Relaxed crystal structures

Tl2SnS3 (P21/m), relaxed in r2SCAN:
{"group": "P2_1/m", "cell": {"a": 8.173, "b": 3.816, "c": 10.229, "beta": 98.37}, "sites": [["Sn", "2e", 0.0811, 0.25, 0.1636], ["S", "2e", 0.8181, 0.25, 0.9863], ["S", "2e", 0.3576, 0.25, 0.3073], ["S", "2e", 0.9627, 0.75, 0.2901], ["Tl", "2e", 0.5535, 0.75, 0.1671], ["Tl", "2e", 0.2585, 0.75, 0.5034]]}

TlInSnS4 (Pmma), relaxed in r2SCAN:
{"group": "Pmma", "cell": {"a": 15.503, "b": 3.762, "c": 6.499}, "sites": [["In", "2a", 0, 0, 0], ["Sn", "2d", 0, 0.5, 0.5], ["Tl", "2e", 0.25, 0, 0.6691], ["S", "4i", 0.0937, 0, 0.3387], ["S", "4j", 0.093, 0.5, 0.8261]]}

Tl2CdSnS4 (Pmma), relaxed in r2SCAN:
{"group": "Pmma", "cell": {"a": 14.879, "b": 3.882, "c": 6.713}, "sites": [["Cd", "2a", 0, 0, 0], ["Sn", "2d", 0, 0.5, 0.5], ["Tl", "2e", 0.25, 0, 0.682], ["Tl", "2f", 0.25, 0.5, 0.1552], ["S", "4i", 0.1006, 0, 0.3464], ["S", "4j", 0.0918, 0.5, 0.8145]]}

TlBiSnS4 (Pmma), relaxed in r2SCAN:
{"group": "Pmma", "cell": {"a": 15.622, "b": 3.863, "c": 6.86}, "sites": [["Bi", "2a", 0, 0, 0], ["Sn", "2d", 0, 0.5, 0.5], ["Tl", "2e", 0.25, 0, 0.6559], ["S", "4i", 0.0933, 0, 0.352], ["S", "4j", 0.0973, 0.5, 0.8021]]}
